Relaxed structures: amorphous Si50Te50 oxide

A learned potential made each cell by melting and quenching, and DFT then relaxed it at 0 K.

A cell of the glass, with its volume free (O68Si17Te17), relaxed in r2SCAN+rVV10:
102
Lattice="11.3997 0 0 0 11.3997 0 0 0 11.3997" pbc="T T T"
O 9.969 6.792 0.357
Si 10.922 5.489 0.534
O 7.434 5.654 0.488
Te 7.993 3.673 0.587
O 5.979 10.151 0.761
O 0.211 1.724 0.959
O 3.274 2.558 1.004
O 10.076 4.184 1.016
O 7.903 8.32 1.069
O 6.207 2.886 1.227
O 10.394 9.818 1.316
Si 3.84 1.024 1.36
O 8.837 1.812 1.358
O 5.496 7.63 1.541
Si 6.487 8.899 1.666
O 2.747 11.245 1.671
O 0.501 5.831 1.793
O 3.048 8.571 2.135
Te 3.994 6.728 2.215
Te 10.374 2.217 2.31
O 5.291 5.136 2.411
O 7.963 4.126 2.539
Si 2.667 9.991 2.718
O 4.674 1.115 2.793
Te 6.15 3.596 2.972
O 6.521 9.561 3.14
Te 10.67 9.927 3.14
O 10.558 0.425 3.18
O 1.218 3.554 3.199
O 1.12 9.892 3.271
Te 0.203 5.381 3.604
O 1.978 5.969 3.784
O 10.722 7.262 3.763
O 4.297 7.078 4.034
O 3.542 10.467 4.045
Si 3.926 0.647 4.189
O 2.515 1.452 4.215
O 3.677 3.806 4.337
O 8.247 8.175 4.256
Si 2.204 3.04 4.357
Si 7.256 9.42 4.59
Si 9.464 7.297 4.845
O 8.137 10.771 4.843
O 9.012 5.782 5.105
O 8.846 2.118 5.183
O 5.967 4.865 5.302
Te 2.594 7.179 5.258
O 4.771 0.997 5.539
Si 4.393 4.519 5.635
Te 9.474 0.528 5.755
O 1.484 3.271 5.793
O 6.177 9.15 5.772
O 3.553 5.783 6.147
O 0.968 6.237 6.128
O 9.991 8.205 6.078
Te 7.629 4.97 6.44
O 0.996 9.167 6.539
O 4.255 3.372 6.763
O 3.485 8.129 6.91
Si 4.404 1.768 6.95
O 7.406 6.645 7.108
Si 11.033 8.609 7.231
Te 2.78 9.841 7.245
O 2.92 1.282 7.427
O 11.393 1.505 7.373
O 8.59 0.469 7.46
Te 1.388 2.634 7.643
Te 5.991 8.45 7.622
Si 0.565 5.917 7.677
O 11.142 4.528 7.788
O 7.78 9.244 7.859
O 6.513 4.205 7.965
O 10.397 9.945 7.956
O 4.76 10.015 8.035
O 5.548 1.649 8.094
O 11.236 7.309 8.203
O 1.933 5.714 8.561
Te 9.424 3.382 8.735
Si 6.317 2.9 8.882
O 2.04 9.349 8.91
Te 8.817 10.483 8.857
O 7.759 2.379 9.414
O 9.092 4.876 9.737
O 6.116 8.613 9.869
O 1.469 1.697 10.017
O 10.331 2.47 10.146
O 5.416 3.341 10.183
Si 2.044 5.728 10.175
O 9.702 9.09 10.304
Si 2.343 8.821 10.423
Te 5.375 10.32 10.354
Te 3.579 2.766 10.496
O 2.531 7.221 10.605
O 10.893 11.335 10.572
Si 0.072 1.463 10.733
O 0.553 5.342 10.706
O 3.112 4.656 10.754
O 3.693 9.574 10.891
Te 8.249 7.095 11.003
O 0.979 9.21 11.209
Si 10.879 9.812 11.15
O 4.499 0.793 11.299

A cell of the glass, with its volume free (O68Si17Te17), relaxed in r2SCAN+rVV10:
102
Lattice="11.4901 0 0 0 11.4901 0 0 0 11.4901" pbc="T T T"
O 6.992 11.142 0.245
O 1.817 4.669 0.424
O 6.989 4.797 0.429
O 1.881 11.393 0.539
O 9.9 5.943 0.687
O 4.46 10.706 0.684
Si 5.638 0.347 0.809
O 4.39 4.318 1.142
O 7.878 7.05 1.063
O 3.174 6.736 1.266
O 9.908 3.335 1.411
Si 2.993 5.091 1.446
Te 6.157 7.704 1.539
O 9.877 10.488 1.538
Si 5.939 4.613 1.629
O 1.997 8.954 1.596
O 0.251 1.534 1.903
O 0.499 6.948 1.941
Te 10.106 7.032 2.228
O 5.891 0.744 2.359
O 5.824 6.033 2.447
Te 1.278 11.455 2.413
Si 10.428 2.302 2.535
O 6.426 3.406 2.606
O 9.132 1.388 2.804
Te 2.348 7.504 2.868
O 2.533 5.186 3.004
O 4.264 8.305 2.984
O 6.82 8.61 3.014
O 2.71 0.75 3.21
Te 9.102 10.917 3.173
O 10.082 5.597 3.455
Te 5.332 2.162 3.585
O 10.972 3.134 3.817
O 9.93 9.259 4.138
O 10.665 11.473 4.241
Si 10.763 4.576 4.536
Te 5.227 8.851 4.574
O 4.714 4.401 4.791
O 6.463 1.659 4.919
O 1.2 10.174 4.927
Te 2.579 4.359 5.099
O 5.59 7.1 5.091
O 0.643 5.091 5.188
Si 11.031 10.008 5.196
O 7.162 5.014 5.362
O 3.461 8.964 5.398
Si 5.625 5.521 5.549
O 9.608 4.159 5.64
O 3.014 6.093 5.611
O 9.139 6.698 5.926
Te 8.889 1.872 6.013
O 11.129 8.495 6.058
Te 2.521 10.875 6.15
O 10.607 10.79 6.638
O 5.342 10.67 6.728
O 7.974 0.323 6.818
Te 2.089 7.732 6.798
Te 9.264 8.373 6.768
Te 8.402 5.068 6.858
O 1.313 0.689 6.986
O 2.894 3.727 6.961
O 7.942 3.015 7.148
O 10.371 1.817 7.233
O 5.435 5.579 7.169
Si 11.271 0.475 7.531
Te 6.173 0.619 7.453
O 2.071 9.645 7.515
O 10.484 5.184 7.842
O 3.726 7.591 7.775
O 7.534 7.786 7.83
Si 4.649 6.38 8.338
Si 3.117 3.89 8.529
O 1.241 6.958 8.476
O 10.1 7.965 8.476
O 11.283 0.2 9.126
O 4.092 2.68 9.089
O 3.75 5.272 9.073
Te 10.995 6.398 9.096
O 6.644 11.329 9.152
O 1.698 3.856 9.312
Si 7.153 7.585 9.37
O 5.653 6.959 9.455
O 3.494 0.262 9.975
O 8.17 6.521 10.068
O 9.052 10.55 10.115
O 7.057 8.945 10.266
Si 7.437 10.516 10.3
Si 3.881 1.783 10.416
O 9.055 4.278 10.645
O 2.79 9.309 10.57
O 9.378 1.572 10.899
O 11.461 3.032 10.886
Si 1.494 3.466 10.868
Te 10.514 11.441 10.896
O 11.421 9.178 10.999
O 2.62 2.369 11.244
Si 3.137 10.755 11.218
Si 9.893 3.079 11.302
Te 1.43 8.194 11.331
O 5.177 1.645 11.403
Si 8.367 5.636 11.447

A cell of the glass, with its volume free (O68Si17Te17), relaxed in r2SCAN+rVV10:
102
Lattice="11.5606 0 0 0 11.5606 0 0 0 11.5606" pbc="T T T"
O 11.484 3.87 0.096
Te 9.168 7.593 0.081
O 9.797 5.763 0.202
Si 2.721 2.942 0.281
O 1.881 7.078 0.307
O 2.847 4.526 0.408
O 8.893 0.472 0.566
O 4.106 2.172 0.637
O 8.413 3.187 0.624
O 5.832 4.138 0.67
Si 3.108 6.072 0.691
Si 0.001 2.415 0.828
O 3.412 9.271 0.851
O 1.583 2.293 1.233
O 6.532 1.411 1.321
Te 7.317 4.961 1.544
Te 8.486 1.777 1.917
O 9.045 7.865 1.934
O 10.531 2.225 2.05
Te 3.494 11.103 2.053
O 3.479 6.198 2.258
O 6.132 6.328 2.288
O 5.282 10.502 2.541
O 0.188 9.644 2.711
O 7.344 3.694 2.957
Te 1.102 8.126 3.115
Si 4.793 6.433 3.163
O 3.685 1.103 3.266
O 11.12 6.949 3.318
Si 9.511 7.248 3.416
O 2.956 10.007 3.475
O 8.633 5.906 3.595
O 9.294 10.753 3.836
Te 11.062 0.065 3.929
O 4.617 7.86 3.915
O 6.948 9.073 4.05
O 1.176 1.369 4.292
O 4.837 5.242 4.255
Te 5.14 9.652 4.279
Si 2.708 1.748 4.389
O 2.873 3.406 4.436
O 9.217 8.343 4.584
O 9.657 3.839 4.699
Si 8.239 9.903 4.745
Te 7.823 4.361 4.936
O 1.289 8.252 5.031
O 7.166 11.291 5.058
O 10.212 1.304 5.152
Si 3.933 4.345 5.229
O 7.491 2.43 5.332
O 0.075 10.631 5.449
O 3.309 1.229 5.836
Te 10.988 3.032 5.798
Si 7.218 1.006 6.037
O 4.901 3.345 6.06
Si 0.638 9.272 6.107
O 3.275 5.356 6.305
O 8.471 9.719 6.417
Si 4.449 1.933 6.732
O 11.22 4.973 6.68
O 8.437 4.903 6.786
O 5.775 1.043 6.851
O 11.03 8.497 6.948
Te 9.089 8.069 7.052
O 1.824 9.661 7.184
O 8.254 0.776 7.267
O 10.2 2.61 7.525
Si 3.229 5.901 7.825
O 6.901 7.96 7.768
Si 0.549 5.096 7.992
O 1.667 6.307 8.032
O 1.377 3.645 8.096
O 4.269 7.114 8.146
Si 8.904 1.887 8.209
O 3.758 2.239 8.168
Si 7.759 4.667 8.223
O 6.218 5.227 8.208
O 3.915 10.913 8.239
Te 1.835 11.24 8.319
O 11.373 10.984 8.381
O 7.808 3.065 8.559
Si 2.768 3.305 8.87
O 3.552 4.728 8.93
O 9.328 8.775 8.852
Te 5.987 6.986 9.041
Te 5.508 10.729 9.188
O 11.297 5.386 9.391
O 8.505 5.512 9.409
Te 11.142 9.355 9.439
O 9.255 1.217 9.621
O 5.095 9.066 10.028
O 1.806 10.442 10.003
O 2.405 2.637 10.282
Te 10.048 4.403 10.44
O 10.164 10.453 10.648
O 5.194 0.288 10.657
Te 3.09 8.389 10.834
Si 9.93 0.469 10.878
O 11.282 1.261 11.263
O 4.239 6.799 11.273
O 10.865 8.134 11.295
Te 5.827 2.267 11.4

A cell of the glass, with its volume free (O68Si17Te17), relaxed in r2SCAN+rVV10:
102
Lattice="11.5343 0 0 0 11.5343 0 0 0 11.5343" pbc="T T T"
O 4.833 6.359 0.103
Si 3.22 6.681 0.068
O 10.203 11.334 0.09
O 0.161 9.011 0.308
O 7.515 6.682 0.602
O 3.023 1.562 1.167
Te 11.032 4.644 1.204
O 7.104 2.584 1.324
O 2.439 6.267 1.385
O 8.669 9.605 1.492
Si 9.624 10.93 1.528
O 1.865 10.822 1.606
O 9.854 6.023 1.755
Si 8.243 6.225 1.96
Te 0.781 9.318 1.986
O 8.87 0.645 2.175
Si 2.093 0.798 2.244
O 10.215 3.235 2.188
O 7.508 4.921 2.484
O 10.887 10.487 2.515
O 0.827 1.707 2.643
Si 7.908 9.065 2.822
O 6.344 9.44 2.776
Te 7.098 1.629 3.029
O 0.576 5.138 2.994
O 8.127 7.47 2.999
Te 2.454 4.912 3.063
O 5.04 5.563 3.285
Te 10.451 1.908 3.568
O 5.914 3.078 3.614
Si 6.346 4.64 3.576
O 2.926 0.487 3.662
O 8.503 2.539 3.899
O 4.033 8.83 3.969
O 2.752 6.55 4.102
O 8.571 9.787 4.142
Te 5.26 10.219 4.247
O 2.41 3.961 4.8
Te 4.509 6.927 4.801
O 1.314 10.054 4.805
O 11.178 2.927 5.005
O 7.032 5.121 4.961
O 6.914 0.779 5.262
Te 2.257 0.123 5.412
O 6.274 9.362 5.615
O 10.493 8.715 5.815
Te 8.286 9.146 5.934
O 9.339 4.484 6.015
O 4.548 5.232 6.046
Te 0.769 8.607 6.048
O 3.825 10.933 5.98
Si 7.711 4.544 6.293
O 3.458 7.778 6.356
Te 3.385 3.826 6.528
O 9.484 1.647 6.656
O 7.135 3.109 6.74
O 8.558 10.719 6.826
Te 7.583 1.178 6.927
Te 10.477 3.27 6.887
O 7.504 5.742 7.346
O 2.269 5.037 7.445
O 0.936 9.976 7.377
Te 3.589 6.968 8.066
O 4.503 3.733 8.332
O 7.203 8.123 8.314
O 1.772 7.397 8.388
O 9.439 3.866 8.563
Si 7.715 6.587 8.662
O 4.076 8.671 8.893
O 5.108 1.177 8.99
Si 0.58 9.943 8.996
O 9.247 6.725 9.212
O 11.126 8.665 9.207
O 6.528 10.56 9.17
Te 0.881 5.583 9.316
O 11.374 11.342 9.286
Si 4.511 2.635 9.471
Si 7.205 9.166 9.591
O 6.698 6.021 9.796
O 1.948 10.013 9.806
O 2.984 2.182 9.928
O 10.086 1.881 10.014
O 0.851 3.777 10.034
Si 5.533 11.512 10.017
Si 9.264 3.267 10.067
O 8.728 9.359 10.055
Si 3.38 9.389 10.18
O 7.72 2.807 10.271
O 2.641 5.83 10.273
Si 10.992 0.709 10.563
Te 10.042 7.912 10.586
O 4.311 10.644 10.611
O 6.289 8.442 10.745
O 0.011 6.449 10.788
O 5.257 3.049 10.871
Si 6.271 6.855 11.124
O 6.355 0.688 11.226
O 0.777 1.347 11.293
O 9.666 4.242 11.293
Si 6.637 2.3 11.353
Te 2.005 2.781 11.402
O 3.129 8.299 11.359

A cell of the glass, with its volume free (O68Si17Te17), relaxed in r2SCAN+rVV10:
102
Lattice="11.4349 0 0 0 11.4349 0 0 0 11.4349" pbc="T T T"
Te 0.46 10.285 0.093
O 8.827 2.405 0.299
O 0.886 6.569 0.275
Si 3.409 11.164 0.26
O 1.853 0.226 0.388
O 2.732 4.418 0.371
O 9.185 4.913 0.574
Te 8.28 0.462 0.718
Te 8.16 8.447 0.864
O 9.994 8.546 0.854
Si 4.096 5.014 0.997
Si 8.751 3.564 1.426
O 6.687 1.139 1.581
O 3.769 6.507 1.612
O 7.702 10.094 1.648
O 4.086 11.187 1.729
O 7.184 3.783 1.825
Te 0.017 6.322 1.819
O 0.168 10.629 2.017
O 9.274 0.757 2.288
O 4.644 4.137 2.252
O 0.692 4.552 2.521
Te 5.866 2.605 2.614
O 9.764 3.323 2.65
O 3.25 8.883 2.667
O 0.707 1.928 2.782
Si 3.021 7.293 2.844
O 1.405 7.068 2.955
Si 0.696 0.296 3.056
Si 11.304 3.305 3.141
O 8.255 7.781 3.068
Si 3.581 10.411 3.063
O 2.22 11.252 3.536
Te 9.192 10.949 3.925
Te 7.624 6.257 3.959
O 4.815 10.437 4.114
O 10.989 0.189 4.246
O 6.886 3.13 4.192
O 9.317 5.457 4.266
O 3.608 6.791 4.291
O 8.359 0.975 4.848
O 11.241 3.453 4.799
Si 7.64 2.323 5.379
Te 2.559 5.721 5.589
Si 5.024 9.832 5.637
O 3.95 1.57 5.713
O 9.49 10.113 5.664
O 7.383 6.658 5.761
O 6.137 8.701 5.81
O 3.477 9.344 5.891
Te 2.105 1.046 6.03
Te 10.165 4.512 6.003
O 0.741 9.715 5.998
O 8.677 3.351 6.083
O 4.189 5.195 6.404
O 6.519 1.998 6.484
Si 10.789 10.289 6.595
O 5.475 11.062 6.569
Si 5.16 1.182 6.773
O 2.176 7.151 6.773
Si 6.954 7.833 7.026
O 11.209 0.401 7.088
O 2.025 2.546 7.093
O 1.277 4.879 7.211
Te 2.283 9.38 7.376
O 2.639 11.355 7.42
O 10.802 3.346 7.51
O 8.59 7.438 7.536
O 5.852 6.841 7.794
O 11.339 7.413 7.838
Si 4.742 5.681 7.886
Si 0.949 3.353 8.022
O 10.165 9.754 8.036
O 6.93 9.143 8.141
O 4.762 1.495 8.3
O 4.045 9.239 8.535
O 5.345 4.385 8.635
O 3.482 6.19 8.771
Te 1.424 6.399 8.798
Te 9.827 7.953 8.853
Te 10.74 0.54 9.044
O 0.519 2.025 9.195
O 1.868 3.91 9.336
O 10.01 5.858 9.454
O 0.708 10.784 9.472
O 1.931 8.081 9.583
Si 6.801 9.782 9.598
O 6.552 11.432 9.579
Si 5.42 1.159 9.731
O 7.535 4.731 9.981
Si 6.03 4.159 10.084
Te 3.943 8.256 10.145
Te 9.43 4.262 10.165
O 6.017 2.543 10.356
O 8.18 9.482 10.452
O 5.675 9.145 10.58
O 4.23 0.701 10.728
Te 1.585 3.067 11.03
O 10.581 0.189 11.216
O 5.223 4.993 11.243
O 3.153 9.65 11.197
O 11.383 3.843 11.32

A cell of the glass, with its volume free (O68Si17Te17), relaxed in r2SCAN+rVV10:
102
Lattice="11.3366 0 0 0 11.3366 0 0 0 11.3366" pbc="T T T"
O 7.188 1.22 0.145
O 3.743 2.881 0.124
O 11.025 2.892 0.212
O 7.384 6.506 0.282
O 9.588 8.045 0.395
O 9.192 10.707 0.475
O 1.701 0.7 0.599
Si 10.284 9.513 0.643
Te 5.835 0.289 1.09
Si 8.432 7.276 1.219
Te 3.853 8.151 1.376
O 1.88 5.693 1.503
Si 3.864 2.854 1.717
O 2.117 9.086 1.733
O 8.945 2.921 1.843
Si 10.583 3.019 1.772
O 5.119 1.843 2.037
O 7.627 8.466 2.035
O 6.797 4.561 2.148
O 4.174 4.36 2.217
O 4.974 9.369 2.162
O 10.812 9.463 2.233
O 9.065 6.285 2.347
O 11.057 4.442 2.396
O 2.537 2.39 2.541
O 11.143 1.786 2.63
O 5.388 6.77 2.587
O 6.793 11.292 2.641
Si 5.437 5.174 2.815
Si 0.893 5.488 2.765
Te 1.57 0.8 2.941
O 0.37 7.026 3.004
Te 7.575 3.079 3.142
Te 1.005 8.783 3.272
Te 8.848 11.077 3.439
Te 6.561 8.387 3.61
O 3.253 11.245 3.768
Si 8.827 5.947 3.92
O 3.001 8.008 3.906
O 1.65 4.874 4.032
O 8.569 4.321 4.174
O 8.446 1.373 4.369
O 5.5 4.744 4.378
O 7.516 6.846 4.354
O 7.991 9.726 4.47
O 10.458 11.2 4.678
O 1.278 1.479 4.778
O 9.961 6.314 5.004
Te 4.391 0.05 5.292
Te 10.744 1.683 5.333
O 4.883 9.551 5.368
Si 1.949 5.123 5.595
Te 3.354 8.064 5.786
Si 4.928 5.072 5.874
O 1.932 6.711 5.894
O 4.774 6.763 5.899
O 3.395 4.491 5.951
O 0.796 4.465 6.534
O 10.154 8.562 6.617
O 3.093 11.318 6.62
Te 9.116 7.068 6.76
O 5.887 4.392 6.925
O 10.825 1.127 7.088
Te 6.899 2.477 7.323
O 5.054 1.524 7.473
O 8.572 3.711 7.544
Te 11.216 10.403 7.757
Si 0.289 5.119 7.936
O 10.236 5.957 7.895
Te 3.272 1.764 8.102
Te 7.235 9.84 8.077
O 7.722 0.914 8.288
O 7.877 8.126 8.316
O 1.395 6.169 8.482
O 5.351 9.502 8.541
O 0.776 8.803 8.628
O 9.606 10.416 8.746
O 3.269 7.988 8.756
O 3.938 3.429 8.929
O 0.145 3.847 8.957
Si 8.071 4.173 9.012
O 0.746 0.211 9.122
O 6.799 3.118 9.144
Si 1.715 7.624 9.114
O 7.435 5.64 9.185
O 3.396 0.667 9.594
Si 4.593 8.503 9.553
O 5.516 7.264 9.93
O 7.38 10.338 9.955
Te 8.615 0.473 10.173
O 9.165 4.023 10.201
Si 10.759 4.008 10.401
Si 4.029 4.067 10.388
Si 6.446 6.054 10.383
O 2.783 5.087 10.536
Te 1.824 10.802 10.564
O 1.686 7.396 10.749
O 5.399 4.866 10.778
O 0.058 5.384 10.988
O 4.164 9.134 11.017
O 0.183 9.8 11.039
Si 1.585 5.855 11.257
